Relaxed structures from a DFT study of the reaction AsH2C(CH3)3(g) → AsHC(CH3)3* + H* (dissociative adsorption) at the two atoms of one dimer (bare Ge and bare Ge) on clean Si(001)-2×1

They can include metastable forms and reference structures, such as a clean host or a free molecule. Learned potentials proposed many of the starting structures, and made any amorphous part.

A slab (AsC4Ge2H43Si110), relaxed in r2SCAN+rVV10 with the first 64 atoms held:
160
Lattice="15.3748 0 0 0 15.3748 0 0 0 27.5" pbc="T T F"
H 1.922 0.789 6
H 5.766 0.789 6
H 9.609 0.789 6
H 13.453 0.789 6
H 1.922 3.055 6
H 5.766 3.055 6
H 9.609 3.055 6
H 13.453 3.055 6
H 1.922 4.633 6
H 5.766 4.633 6
H 9.609 4.633 6
H 13.453 4.633 6
H 1.922 6.899 6
H 5.766 6.899 6
H 9.609 6.899 6
H 13.453 6.899 6
H 1.922 8.476 6
H 5.766 8.476 6
H 9.609 8.476 6
H 13.453 8.476 6
H 1.922 10.742 6
H 5.766 10.742 6
H 9.609 10.742 6
H 13.453 10.742 6
H 1.922 12.32 6
H 5.766 12.32 6
H 9.609 12.32 6
H 13.453 12.32 6
H 1.922 14.586 6
H 5.766 14.586 6
H 9.609 14.586 6
H 13.453 14.586 6
Si 1.922 1.922 6.968
Si 5.766 1.922 6.968
Si 9.609 1.922 6.968
Si 13.453 1.922 6.968
Si 1.922 5.766 6.968
Si 5.766 5.766 6.968
Si 9.609 5.766 6.968
Si 13.453 5.766 6.968
Si 1.922 9.609 6.968
Si 5.766 9.609 6.968
Si 9.609 9.609 6.968
Si 13.453 9.609 6.968
Si 1.922 13.453 6.968
Si 5.766 13.453 6.968
Si 9.609 13.453 6.968
Si 13.453 13.453 6.968
Si 0 1.922 8.327
Si 3.844 1.922 8.327
Si 7.687 1.922 8.327
Si 11.531 1.922 8.327
Si 0 5.766 8.327
Si 3.844 5.766 8.327
Si 7.687 5.766 8.327
Si 11.531 5.766 8.327
Si 0 9.609 8.327
Si 3.844 9.609 8.327
Si 7.687 9.609 8.327
Si 11.531 9.609 8.327
Si 0 13.453 8.327
Si 3.844 13.453 8.327
Si 7.687 13.453 8.327
Si 11.531 13.453 8.327
Si 3.908 -0.001 9.679
Si 7.674 -0.001 9.682
Si 11.597 -0.001 9.681
Si 15.358 -0.001 9.685
Si 3.859 3.843 9.684
Si 7.634 3.846 9.688
Si 11.545 3.843 9.688
Si 15.309 3.843 9.683
Si 3.908 7.687 9.681
Si 7.671 7.687 9.683
Si 11.591 7.686 9.682
Si 15.352 7.687 9.686
Si 3.86 11.532 9.683
Si 7.634 11.53 9.687
Si 11.548 11.534 9.684
Si 15.309 11.533 9.682
Si 1.955 0.001 10.937
Si 1.889 3.846 10.943
Si 1.951 7.687 10.935
Si 9.637 7.684 10.941
Si 1.889 11.532 10.939
Si 9.643 15.372 10.938
Si 9.587 3.855 10.961
Si 9.59 11.524 10.954
Si 13.482 -0.001 11.143
Si 5.737 3.842 11.134
Si 13.423 3.842 11.142
Si 5.793 7.686 11.138
Si 13.476 7.688 11.144
Si 5.737 11.533 11.133
Si 13.424 11.534 11.141
Si 5.794 15.373 11.134
Si 1.923 1.922 12.267
Si 9.614 1.916 12.265
Si 1.917 5.771 12.27
Si 9.601 5.778 12.287
Si 1.916 9.607 12.263
Si 9.614 9.599 12.269
Si 1.922 13.455 12.266
Si 9.612 13.454 12.272
Si 5.765 1.919 12.537
Si 5.763 5.761 12.543
Si 13.432 5.763 12.55
Si 5.767 9.613 12.537
Si 13.431 9.615 12.547
Si 5.766 13.453 12.542
Si 13.45 1.918 12.552
Si 13.446 13.455 12.555
Si 7.808 9.714 13.747
Si 3.744 1.818 13.797
Si 11.422 1.801 13.807
Si 0.107 2.022 13.803
Si 7.79 2.003 13.787
Si 0.091 5.657 13.798
Si 7.792 5.652 13.775
Si 3.74 5.881 13.799
Si 11.417 5.889 13.822
Si 3.739 9.513 13.787
Si 11.416 9.494 13.82
Si 0.092 9.719 13.791
Si 7.787 13.344 13.801
Si 0.105 13.352 13.802
Si 3.743 13.567 13.798
Si 11.42 13.565 13.818
Si 1.005 -0.001 14.538
Si 2.864 3.849 14.532
Si 10.551 3.844 14.494
Si 0.963 7.689 14.53
Si 2.856 11.54 14.527
Si 10.53 11.529 14.509
Si 8.672 15.362 14.538
Ge 8.471 7.684 14.861
Si 0.642 3.844 15.249
Si 8.335 3.826 15.197
Si 3.195 7.702 15.245
Si 0.634 11.53 15.248
Si 8.307 11.516 15.221
Si 3.233 0.006 15.264
Si 10.892 0 15.276
Ge 10.974 7.691 15.466
H 5.75 8.527 16.59
H 6.232 5.086 16.767
As 7.111 7.974 16.934
H 4.814 6.03 17.284
C 5.748 5.57 17.618
H 7.653 9.104 17.765
H 8.486 5.452 17.912
H 5.502 4.788 18.342
C 6.667 6.585 18.289
C 7.976 5.95 18.739
H 5.041 7.787 19.104
H 8.655 6.682 19.183
C 5.955 7.292 19.437
H 7.759 5.192 19.498
H 6.596 8.027 19.927
H 5.674 6.543 20.184

A slab (AsC4Ge2H43Si110), relaxed in r2SCAN+rVV10 with the first 64 atoms held:
160
Lattice="15.3748 0 0 0 15.3748 0 0 0 27.5" pbc="T T F"
H 1.922 0.789 6
H 5.766 0.789 6
H 9.609 0.789 6
H 13.453 0.789 6
H 1.922 3.055 6
H 5.766 3.055 6
H 9.609 3.055 6
H 13.453 3.055 6
H 1.922 4.633 6
H 5.766 4.633 6
H 9.609 4.633 6
H 13.453 4.633 6
H 1.922 6.899 6
H 5.766 6.899 6
H 9.609 6.899 6
H 13.453 6.899 6
H 1.922 8.476 6
H 5.766 8.476 6
H 9.609 8.476 6
H 13.453 8.476 6
H 1.922 10.742 6
H 5.766 10.742 6
H 9.609 10.742 6
H 13.453 10.742 6
H 1.922 12.32 6
H 5.766 12.32 6
H 9.609 12.32 6
H 13.453 12.32 6
H 1.922 14.586 6
H 5.766 14.586 6
H 9.609 14.586 6
H 13.453 14.586 6
Si 1.922 1.922 6.968
Si 5.766 1.922 6.968
Si 9.609 1.922 6.968
Si 13.453 1.922 6.968
Si 1.922 5.766 6.968
Si 5.766 5.766 6.968
Si 9.609 5.766 6.968
Si 13.453 5.766 6.968
Si 1.922 9.609 6.968
Si 5.766 9.609 6.968
Si 9.609 9.609 6.968
Si 13.453 9.609 6.968
Si 1.922 13.453 6.968
Si 5.766 13.453 6.968
Si 9.609 13.453 6.968
Si 13.453 13.453 6.968
Si 0 1.922 8.327
Si 3.844 1.922 8.327
Si 7.687 1.922 8.327
Si 11.531 1.922 8.327
Si 0 5.766 8.327
Si 3.844 5.766 8.327
Si 7.687 5.766 8.327
Si 11.531 5.766 8.327
Si 0 9.609 8.327
Si 3.844 9.609 8.327
Si 7.687 9.609 8.327
Si 11.531 9.609 8.327
Si 0 13.453 8.327
Si 3.844 13.453 8.327
Si 7.687 13.453 8.327
Si 11.531 13.453 8.327
Si 3.908 0 9.68
Si 7.674 0 9.685
Si 11.593 0 9.684
Si 15.356 0 9.686
Si 3.859 3.843 9.683
Si 7.632 3.845 9.686
Si 11.549 3.841 9.685
Si 15.31 3.842 9.682
Si 3.908 7.687 9.68
Si 7.67 7.687 9.683
Si 11.592 7.687 9.682
Si 15.353 7.687 9.686
Si 3.86 11.532 9.682
Si 7.633 11.53 9.686
Si 11.549 11.533 9.685
Si 15.31 11.532 9.681
Si 1.953 0 10.937
Si 9.64 0 10.948
Si 1.889 3.844 10.941
Si 1.952 7.688 10.936
Si 9.637 7.687 10.94
Si 1.89 11.531 10.939
Si 9.589 3.849 10.952
Si 9.589 11.525 10.953
Si 5.794 0 11.138
Si 13.479 0 11.145
Si 5.736 3.841 11.134
Si 13.426 3.841 11.14
Si 5.792 7.688 11.138
Si 13.477 7.688 11.144
Si 5.737 11.533 11.134
Si 13.426 11.534 11.14
Si 1.921 1.92 12.266
Si 9.608 1.923 12.275
Si 1.918 5.769 12.265
Si 9.607 5.771 12.27
Si 1.918 9.608 12.266
Si 9.607 9.603 12.271
Si 1.92 13.453 12.265
Si 9.608 13.452 12.275
Si 5.765 1.921 12.543
Si 5.765 5.761 12.539
Si 13.439 5.761 12.547
Si 5.765 9.614 12.539
Si 13.44 9.615 12.547
Si 5.765 13.453 12.544
Si 13.445 1.921 12.555
Si 13.446 13.454 12.556
Si 3.741 1.814 13.798
Si 11.419 1.815 13.817
Si 0.104 2.021 13.802
Si 7.785 2.025 13.805
Si 0.097 5.66 13.797
Si 7.803 5.65 13.755
Si 3.74 5.873 13.794
Si 11.418 5.876 13.81
Si 3.739 9.504 13.794
Si 11.419 9.502 13.809
Si 0.098 9.718 13.798
Si 7.803 9.723 13.756
Si 0.105 13.347 13.803
Si 7.785 13.348 13.806
Si 3.74 13.561 13.797
Si 11.42 13.562 13.817
Si 8.664 -0.001 14.54
Si 2.858 3.843 14.53
Si 10.529 3.849 14.515
Si 0.979 7.688 14.537
Si 2.852 11.532 14.527
Si 10.529 11.528 14.515
Si 1.001 15.372 14.536
Ge 8.477 7.687 14.836
Si 0.635 3.843 15.247
Si 8.304 3.855 15.234
Si 8.304 11.519 15.235
Si 3.226 0 15.261
Si 10.885 0.001 15.266
Si 3.212 7.689 15.255
Si 0.63 11.53 15.26
Ge 10.981 7.689 15.433
H 6.181 6.547 17.028
As 7.165 7.681 16.952
H 6.222 8.846 17.064
H 9.68 6.383 17.976
H 9.686 8.918 18.02
H 8.316 5.472 18.646
C 8.067 7.641 18.721
H 8.332 9.808 18.741
C 8.918 6.377 18.758
C 8.928 8.895 18.807
H 9.43 6.325 19.723
H 6.354 6.739 19.725
C 6.99 7.623 19.799
H 6.358 8.512 19.758
H 9.448 8.9 19.77
H 7.475 7.604 20.779
